Relaxed structures from a DFT study of EtI adsorbed on amorphous Si2N2O with 1.7 NH2, 3.4 OH and 3.4 NH per nm²

They can include metastable forms and reference structures, such as a clean host or a free molecule. Learned potentials proposed many of the starting structures, and made any amorphous part.

A slab (C2H29IN38O18Si35), relaxed in r2SCAN+rVV10 with the first 43 atoms held:
123
Lattice="10.922 0 0 0.0679 10.7905 0 0 0 33" pbc="T T F"
H 0.708 9.594 5
H 10.115 7.177 5.79
N 0.896 10.101 5.853
H 7.609 5.787 5.981
H 4.85 7.588 6.139
H 3.106 3.447 6.18
H 0.412 4.178 6.151
H 6.426 8.573 6.28
H 3.903 5.499 6.486
H 7.761 3.693 6.649
O 9.733 1.228 6.785
H 4.053 0.94 6.923
N 7.094 8.241 6.956
Si 10.594 10.637 6.956
N 2.712 3.195 7.079
Si 4.576 6.609 7.206
Si 7.427 6.565 7.23
Si 10.137 7.73 7.165
N 9.49 9.339 7.226
N 7.232 0.273 7.261
Si 1.631 9.395 7.302
H 3.095 9.39 7.338
N 7.762 3.068 7.436
Si 1.142 3.917 7.402
H 6.286 0.528 7.525
Si 8.35 1.5 7.583
N 0.922 7.84 7.628
Si 3.59 1.934 7.909
Si 7.85 9.495 7.861
N 6.018 6.035 8.082
N 8.939 6.819 8.06
N 0.775 10.541 8.269
N 3.588 7.161 8.469
O 0.424 2.97 8.571
N 1.164 5.246 8.554
Si 1.85 6.815 8.665
O 4.874 2.335 8.835
O 2.588 1.441 9.069
Si 8.107 3.356 9.133
N 8.503 1.684 9.304
N 9.365 4.446 9.44
Si 9.002 6.091 9.548
Si 0.161 4.258 9.594
Si 1.458 0.44 9.608
N 7.649 9.656 9.613
Si 6.162 5.466 9.728
N 6.686 3.828 9.954
Si 3.833 7.178 10.188
Si 7.763 0.536 10.253
Si 5.567 2.564 10.29
O 10.336 6.605 10.293
N 2.103 7.257 10.347
O 2.45 10.035 10.271
N 7.522 6.309 10.387
O 4.796 5.892 10.498
N 0.43 1.04 10.883
N 6.263 1.106 10.967
O 4.389 8.375 11.143
Si 1.805 8.781 11.068
N 0.134 9.107 11.071
O 4.6 3.359 11.304
N 0.422 4.019 11.321
Si 7.957 9.213 11.326
N 8.796 10.731 11.533
Si 10.424 7.64 11.553
Si 10.463 10.613 11.676
Si 0.831 2.415 11.866
Si 8.001 6.414 12.028
N 8.824 7.915 11.973
N 2.449 2.228 12.326
N 6.637 9.343 12.432
Si 5.924 0.189 12.461
Si 3.676 3.372 12.602
Si 10.748 5.072 12.707
N 0.364 6.741 12.704
N 2.306 8.683 12.721
Si 3.982 8.982 12.66
N 8.984 5.154 12.751
N 4.311 10.688 12.767
O 3.173 4.82 13.102
O 10.892 2.148 13.257
N 6.872 6.451 13.287
O 10.715 10.467 13.304
Si 3.237 1.13 13.426
O 6.606 1.037 13.691
Si 6.451 8.099 13.708
Si 1.372 7.676 13.781
N 4.356 2.429 13.894
O 6.733 3.761 13.917
N 4.774 8.195 13.943
Si 7.715 5.057 13.98
Si 0.319 0.876 14.225
N 0.605 4.572 14.155
Si 6.005 2.377 14.396
H 4.249 7.427 14.357
N 1.997 0.687 14.516
H 0.333 3.679 14.535
Si 2.244 5.012 14.465
H 10.776 9.093 14.511
N 2.352 6.678 14.778
O 0.485 8.471 14.899
O 7.339 8.526 15.013
H 2.29 10.774 15.216
H 3.368 3.383 15.395
H 7.71 7.787 15.508
H 9.527 0.874 15.642
N 8.291 5.264 15.566
O 10.485 0.966 15.655
O 2.825 4.131 15.703
H 9.25 5.572 15.669
H 2.275 6.944 15.753
N 6.307 2.219 16.07
H 8.077 4.553 16.25
H 6.129 1.304 16.465
H 5.953 2.931 16.692
I 4.312 9.717 16.829
H 2.578 1.668 17.326
H 1.446 0.357 17.657
C 2.272 0.935 18.073
C 3.419 0.053 18.502
H 4.263 0.613 18.896
H 1.895 1.482 18.943
H 3.194 10.083 19.221

A slab (C2H29IN38O18Si35), relaxed in r2SCAN+rVV10 with the first 43 atoms held:
123
Lattice="10.922 0 0 0.0679 10.7905 0 0 0 33" pbc="T T F"
H 0.708 9.594 5
H 10.115 7.177 5.79
N 0.896 10.101 5.853
H 7.609 5.787 5.981
H 4.85 7.588 6.139
H 3.106 3.447 6.18
H 0.412 4.178 6.151
H 6.426 8.573 6.28
H 3.903 5.499 6.486
H 7.761 3.693 6.649
O 9.733 1.228 6.785
H 4.053 0.94 6.923
N 7.094 8.241 6.956
Si 10.594 10.637 6.956
N 2.712 3.195 7.079
Si 4.576 6.609 7.206
Si 7.427 6.565 7.23
Si 10.137 7.73 7.165
N 9.49 9.339 7.226
N 7.232 0.273 7.261
Si 1.631 9.395 7.302
H 3.095 9.39 7.338
N 7.762 3.068 7.436
Si 1.142 3.917 7.402
H 6.286 0.528 7.525
Si 8.35 1.5 7.583
N 0.922 7.84 7.628
Si 3.59 1.934 7.909
Si 7.85 9.495 7.861
N 6.018 6.035 8.082
N 8.939 6.819 8.06
N 0.775 10.541 8.269
N 3.588 7.161 8.469
O 0.424 2.97 8.571
N 1.164 5.246 8.554
Si 1.85 6.815 8.665
O 4.874 2.335 8.835
O 2.588 1.441 9.069
Si 8.107 3.356 9.133
N 8.503 1.684 9.304
N 9.365 4.446 9.44
Si 9.002 6.091 9.548
Si 0.161 4.258 9.594
Si 1.459 0.439 9.608
N 7.651 9.657 9.613
Si 6.16 5.464 9.726
N 6.686 3.827 9.954
Si 3.833 7.176 10.191
Si 7.764 0.536 10.254
Si 5.567 2.564 10.29
O 10.335 6.607 10.293
N 2.102 7.256 10.348
O 2.45 10.034 10.272
N 7.52 6.31 10.38
O 4.794 5.888 10.496
N 0.432 1.04 10.885
N 6.264 1.106 10.965
Si 1.806 8.78 11.071
N 0.134 9.107 11.075
O 4.388 8.366 11.155
O 4.601 3.36 11.304
N 0.419 4.018 11.322
Si 7.954 9.213 11.328
N 8.797 10.73 11.535
Si 10.418 7.641 11.553
Si 10.464 10.614 11.678
Si 0.833 2.416 11.867
Si 7.991 6.412 12.022
N 8.818 7.912 11.973
N 2.451 2.23 12.331
N 6.633 9.343 12.432
Si 5.924 0.19 12.459
Si 3.68 3.375 12.605
Si 10.739 5.074 12.703
N 8.975 5.154 12.749
N 0.358 6.742 12.704
N 2.306 8.681 12.724
Si 3.984 8.981 12.671
N 4.31 10.691 12.762
O 3.164 4.82 13.1
O 10.904 2.148 13.264
N 6.85 6.447 13.269
O 10.723 10.471 13.306
Si 3.245 1.133 13.423
O 6.604 1.041 13.687
Si 6.446 8.094 13.712
Si 1.365 7.675 13.78
N 4.362 2.433 13.894
O 6.747 3.77 13.966
Si 7.716 5.078 13.99
N 4.778 8.234 13.974
Si 0.329 0.876 14.231
N 0.589 4.575 14.156
Si 6.012 2.378 14.409
H 4.265 7.483 14.433
N 2.013 0.678 14.524
H 0.332 3.67 14.518
Si 2.232 5.012 14.459
H 10.786 9.111 14.507
N 2.335 6.676 14.778
O 0.485 8.48 14.898
O 7.362 8.462 15.02
H 2.28 10.746 15.207
H 7.929 7.73 15.298
H 3.345 3.372 15.41
N 8.389 5.387 15.526
H 9.401 5.418 15.567
H 9.538 0.906 15.65
O 10.499 0.967 15.66
O 2.802 4.126 15.7
H 2.259 6.927 15.757
N 6.299 2.179 16.075
H 8.009 4.92 16.337
H 6.135 1.274 16.49
H 6.06 2.919 16.72
H 5.551 9.03 16.843
I 5.05 5.891 17.2
H 7.28 7.318 17.453
C 5.736 8.787 17.889
C 6.359 7.419 18.02
H 6.432 9.529 18.293
H 4.802 8.856 18.447
H 6.521 7.117 19.051

A slab (C2H29IN38O18Si35), relaxed in r2SCAN+rVV10 with the first 43 atoms held:
123
Lattice="10.922 0 0 0.0679 10.7905 0 0 0 33" pbc="T T F"
H 0.708 9.594 5
H 10.115 7.177 5.79
N 0.896 10.101 5.853
H 7.609 5.787 5.981
H 4.85 7.588 6.139
H 3.106 3.447 6.18
H 0.412 4.178 6.151
H 6.426 8.573 6.28
H 3.903 5.499 6.486
H 7.761 3.693 6.649
O 9.733 1.228 6.785
H 4.053 0.94 6.923
N 7.094 8.241 6.956
Si 10.594 10.637 6.956
N 2.712 3.195 7.079
Si 4.576 6.609 7.206
Si 7.427 6.565 7.23
Si 10.137 7.73 7.165
N 9.49 9.339 7.226
N 7.232 0.273 7.261
Si 1.631 9.395 7.302
H 3.095 9.39 7.338
N 7.762 3.068 7.436
Si 1.142 3.917 7.402
H 6.286 0.528 7.525
Si 8.35 1.5 7.583
N 0.922 7.84 7.628
Si 3.59 1.934 7.909
Si 7.85 9.495 7.861
N 6.018 6.035 8.082
N 8.939 6.819 8.06
N 0.775 10.541 8.269
N 3.588 7.161 8.469
O 0.424 2.97 8.571
N 1.164 5.246 8.554
Si 1.85 6.815 8.665
O 4.874 2.335 8.835
O 2.588 1.441 9.069
Si 8.107 3.356 9.133
N 8.503 1.684 9.304
N 9.365 4.446 9.44
Si 9.002 6.091 9.548
Si 0.161 4.258 9.594
Si 1.46 0.439 9.607
N 7.651 9.658 9.612
Si 6.164 5.467 9.73
N 6.686 3.828 9.954
Si 3.835 7.176 10.187
Si 7.764 0.537 10.253
Si 5.567 2.564 10.29
O 10.342 6.605 10.284
N 2.104 7.255 10.347
O 2.456 10.037 10.268
N 7.522 6.313 10.393
O 4.796 5.89 10.5
N 0.435 1.04 10.884
N 6.264 1.105 10.966
O 4.39 8.374 11.14
Si 1.81 8.782 11.063
N 0.14 9.108 11.059
O 4.598 3.357 11.305
N 0.426 4.014 11.32
Si 7.961 9.213 11.321
Si 10.429 7.642 11.54
N 8.801 10.731 11.531
Si 10.468 10.611 11.672
Si 0.836 2.413 11.87
Si 8.007 6.425 12.036
N 8.833 7.921 11.965
N 2.453 2.223 12.338
N 6.641 9.338 12.426
Si 5.928 0.183 12.457
Si 3.684 3.366 12.611
Si 10.744 5.072 12.698
N 8.985 5.151 12.731
N 0.362 6.742 12.695
N 2.309 8.678 12.716
Si 3.987 8.971 12.661
N 4.316 10.679 12.77
O 3.182 4.814 13.116
O 10.905 2.136 13.266
N 6.909 6.473 13.329
O 10.731 10.454 13.297
Si 3.247 1.123 13.428
O 6.612 1.025 13.689
Si 6.452 8.121 13.724
O 6.736 3.749 13.839
Si 1.371 7.671 13.767
N 4.365 2.419 13.898
N 4.771 8.185 13.943
Si 7.723 5.038 13.968
N 0.598 4.569 14.144
Si 0.33 0.858 14.226
Si 6.023 2.38 14.373
H 4.264 7.403 14.352
N 2.014 0.664 14.526
H 0.316 3.683 14.533
Si 2.234 5.004 14.461
H 10.761 9.063 14.543
N 2.34 6.672 14.778
O 0.506 8.467 14.907
O 7.345 8.651 14.991
H 2.277 10.719 15.196
H 3.356 3.403 15.474
H 9.533 0.827 15.627
N 8.295 5.088 15.568
O 10.489 0.937 15.651
O 2.775 4.139 15.727
H 2.143 6.907 15.744
H 9.149 5.593 15.757
H 7.258 8.117 15.79
N 6.366 2.259 16.041
H 8.26 4.224 16.093
H 6.274 1.352 16.475
H 3.672 8.382 16.616
H 6.037 2.985 16.663
I 5.759 6.05 17.15
H 3.145 6.029 17.517
C 3.609 8.168 17.684
C 3.861 6.707 17.976
H 2.61 8.446 18.035
H 4.335 8.802 18.195
H 3.926 6.494 19.04

A slab (C2H29IN38O18Si35), relaxed in r2SCAN+rVV10 with the first 43 atoms held:
123
Lattice="10.922 0 0 0.0679 10.7905 0 0 0 33" pbc="T T F"
H 0.708 9.594 5
H 10.115 7.177 5.79
N 0.896 10.101 5.853
H 7.609 5.787 5.981
H 4.85 7.588 6.139
H 3.106 3.447 6.18
H 0.412 4.178 6.151
H 6.426 8.573 6.28
H 3.903 5.499 6.486
H 7.761 3.693 6.649
O 9.733 1.228 6.785
H 4.053 0.94 6.923
N 7.094 8.241 6.956
Si 10.594 10.637 6.956
N 2.712 3.195 7.079
Si 4.576 6.609 7.206
Si 7.427 6.565 7.23
Si 10.137 7.73 7.165
N 9.49 9.339 7.226
N 7.232 0.273 7.261
Si 1.631 9.395 7.302
H 3.095 9.39 7.338
N 7.762 3.068 7.436
Si 1.142 3.917 7.402
H 6.286 0.528 7.525
Si 8.35 1.5 7.583
N 0.922 7.84 7.628
Si 3.59 1.934 7.909
Si 7.85 9.495 7.861
N 6.018 6.035 8.082
N 8.939 6.819 8.06
N 0.775 10.541 8.269
N 3.588 7.161 8.469
O 0.424 2.97 8.571
N 1.164 5.246 8.554
Si 1.85 6.815 8.665
O 4.874 2.335 8.835
O 2.588 1.441 9.069
Si 8.107 3.356 9.133
N 8.503 1.684 9.304
N 9.365 4.446 9.44
Si 9.002 6.091 9.548
Si 0.161 4.258 9.594
Si 1.457 0.441 9.607
N 7.649 9.656 9.613
Si 6.162 5.467 9.729
N 6.687 3.829 9.954
Si 3.834 7.18 10.187
Si 7.763 0.536 10.252
Si 5.568 2.564 10.289
O 10.336 6.605 10.294
N 2.102 7.257 10.347
O 2.449 10.037 10.269
N 7.523 6.309 10.389
O 4.797 5.894 10.499
N 0.429 1.04 10.885
N 6.266 1.107 10.968
O 4.389 8.383 11.132
Si 1.804 8.782 11.066
N 0.133 9.108 11.07
O 4.602 3.363 11.3
N 0.421 4.02 11.322
Si 7.957 9.212 11.328
N 8.795 10.73 11.533
Si 10.424 7.64 11.553
Si 10.461 10.613 11.677
Si 0.831 2.417 11.866
Si 8.002 6.412 12.031
N 8.825 7.914 11.975
N 2.451 2.233 12.32
N 6.639 9.341 12.437
Si 5.928 0.188 12.461
Si 3.677 3.377 12.597
Si 10.75 5.074 12.708
N 0.364 6.745 12.708
N 2.307 8.686 12.716
Si 3.985 8.982 12.652
N 8.986 5.151 12.753
N 4.313 10.689 12.758
O 3.174 4.825 13.097
O 10.9 2.147 13.263
N 6.879 6.45 13.295
O 10.707 10.466 13.306
Si 3.242 1.131 13.412
O 6.604 1.037 13.695
Si 6.443 8.095 13.714
Si 1.377 7.68 13.779
N 4.356 2.432 13.886
O 6.74 3.759 13.937
N 4.771 8.188 13.924
Si 7.722 5.057 13.987
Si 0.327 0.87 14.223
N 0.608 4.574 14.155
Si 6.002 2.375 14.401
H 4.235 7.449 14.373
N 2.006 0.668 14.498
H 0.342 3.677 14.529
Si 2.248 5.016 14.461
H 10.784 9.097 14.51
N 2.353 6.681 14.776
O 0.5 8.485 14.902
O 7.305 8.514 15.042
H 2.298 10.7 15.138
H 3.387 3.395 15.388
H 7.729 7.775 15.492
N 8.314 5.274 15.567
H 9.554 0.898 15.667
O 10.515 0.961 15.666
O 2.832 4.134 15.697
H 9.282 5.557 15.658
H 2.288 6.951 15.751
N 6.275 2.205 16.078
H 8.081 4.588 16.271
H 6.069 1.297 16.476
H 5.922 2.923 16.694
H 2.479 1.798 17.017
I 4.005 9.689 17.021
H 1.493 10.373 17.558
C 2.489 1.416 18.037
C 2.39 10.71 18.073
H 3.413 1.732 18.523
H 1.649 1.878 18.566
H 2.418 10.294 19.077

A slab (H24N38O18Si35), relaxed in r2SCAN+rVV10 with the first 43 atoms held:
115
Lattice="10.922 0 0 0.0679 10.7905 0 0 0 29" pbc="T T F"
H 0.708 9.594 5
H 10.115 7.177 5.79
N 0.896 10.101 5.853
H 7.609 5.787 5.981
H 4.85 7.588 6.139
H 3.106 3.447 6.18
H 0.412 4.178 6.151
H 6.426 8.573 6.28
H 3.903 5.499 6.486
H 7.761 3.693 6.649
O 9.733 1.228 6.785
H 4.053 0.94 6.923
N 7.094 8.241 6.956
Si 10.594 10.637 6.956
N 2.712 3.195 7.079
Si 4.576 6.609 7.206
Si 7.427 6.565 7.23
Si 10.137 7.73 7.165
N 9.49 9.339 7.226
N 7.232 0.273 7.261
Si 1.631 9.395 7.302
H 3.095 9.39 7.338
N 7.762 3.068 7.436
Si 1.142 3.917 7.402
H 6.286 0.528 7.525
Si 8.35 1.5 7.583
N 0.922 7.84 7.628
Si 3.59 1.934 7.909
Si 7.85 9.495 7.861
N 6.018 6.035 8.082
N 8.939 6.819 8.06
N 0.775 10.541 8.269
N 3.588 7.161 8.469
O 0.424 2.97 8.571
N 1.164 5.246 8.554
Si 1.85 6.815 8.665
O 4.874 2.335 8.835
O 2.588 1.441 9.069
Si 8.107 3.356 9.133
N 8.503 1.684 9.304
N 9.365 4.446 9.44
Si 9.002 6.091 9.548
Si 0.161 4.258 9.594
Si 1.458 0.44 9.607
N 7.652 9.656 9.613
Si 6.162 5.466 9.729
N 6.686 3.828 9.954
Si 3.834 7.177 10.188
Si 7.765 0.535 10.253
Si 5.568 2.564 10.289
O 10.338 6.606 10.29
N 2.103 7.256 10.347
O 2.451 10.035 10.27
N 7.522 6.309 10.388
O 4.795 5.89 10.498
N 0.431 1.04 10.884
N 6.265 1.105 10.963
O 4.39 8.375 11.141
Si 1.806 8.781 11.066
N 0.135 9.107 11.069
O 4.601 3.359 11.303
N 0.42 4.018 11.322
Si 7.957 9.212 11.327
Si 10.424 7.64 11.549
N 8.798 10.73 11.534
Si 10.465 10.612 11.677
Si 0.832 2.415 11.867
Si 7.999 6.415 12.031
N 8.825 7.914 11.972
N 2.451 2.229 12.328
N 6.636 9.341 12.432
Si 5.926 0.187 12.455
Si 3.679 3.374 12.603
Si 10.745 5.072 12.707
N 0.363 6.741 12.701
N 2.308 8.681 12.718
Si 3.986 8.98 12.659
N 8.981 5.153 12.753
N 4.312 10.689 12.758
O 3.174 4.822 13.102
O 10.904 2.144 13.264
N 6.874 6.455 13.294
O 10.726 10.465 13.303
Si 3.244 1.13 13.418
O 6.612 1.038 13.682
Si 6.446 8.103 13.718
Si 1.372 7.674 13.774
N 4.359 2.428 13.89
O 6.73 3.763 13.928
N 4.773 8.211 13.949
Si 7.715 5.059 13.986
Si 0.331 0.871 14.229
N 0.604 4.574 14.154
Si 6.007 2.372 14.393
H 4.244 7.468 14.4
N 2.015 0.674 14.52
H 0.33 3.684 14.54
Si 2.245 5.013 14.463
H 10.777 9.09 14.513
N 2.348 6.68 14.782
O 0.491 8.472 14.897
O 7.338 8.528 15.022
H 2.285 10.745 15.205
H 3.338 3.374 15.428
H 7.752 7.791 15.484
N 8.302 5.263 15.568
H 9.548 0.865 15.657
O 10.505 0.958 15.66
O 2.819 4.146 15.71
H 9.268 5.549 15.669
H 2.201 6.918 15.757
N 6.301 2.176 16.062
H 8.065 4.57 16.262
H 6.266 1.236 16.429
H 5.899 2.82 16.727
